Relaxed point defects in SrIn2Pb4 (P-1)

Each is one defect in a periodic cell, named by the atoms that it adds and removes. Nearby atoms may have rearranged, and its site needn't be the most stable one. Unless it was free, the lattice is the bulk crystal's, which may come from another functional.

One interstitial H atom (HIn10Pb20Sr5), relaxed in r2SCAN with the lattice free:
36
Lattice="-7.0027 -1.2066 6.5275 -4.909 7.1171 -5.1705 -4.2386 -13.0443 -0.4816" pbc="T T T"
In -7.051 2.137 -4.38
Pb -8.979 -2.47 -3.87
Pb -4.079 3.813 -3.777
Pb -6.277 -0.748 -3.098
Pb -7.06 6.152 -2.58
Pb -3.08 0.569 -2.267
Pb -8.365 -5.099 -2.153
Pb -9.189 0.588 -2
Pb -5.475 -3.449 -1.251
Pb -6.814 2.973 -1.151
In -8.122 -9.443 -1.003
Pb -11.278 -3.555 -0.829
H -8.065 -7.57 -0.57
In -8.317 -2.104 -0.574
Sr -4.333 -12.819 -0.548
In -2.629 -2.158 -0.502
Sr -5.662 -6.871 -0.27
In -9.225 4.373 0.216
Sr -10.194 -6.781 0.424
Sr -5.267 -0.009 0.401
Sr -11.157 -0.545 0.916
In -6.922 -10.969 1.277
In -7.537 -4.526 1.36
In -8.365 1.497 1.413
In -13.106 -4.939 1.757
Pb -10.026 -9.964 1.925
Pb -4.593 -3.33 2.012
Pb -7.309 -7.962 2.665
Pb -10.276 -3.734 2.724
Pb -7.527 -1.438 2.65
Pb -12.891 -8.021 2.758
Pb -8.971 -12.743 3.61
Pb -12.312 -11.017 4.21
Pb -9.888 -6.713 4.164
Pb -6.992 -4.387 4.594
In -9.424 -9.681 5.233
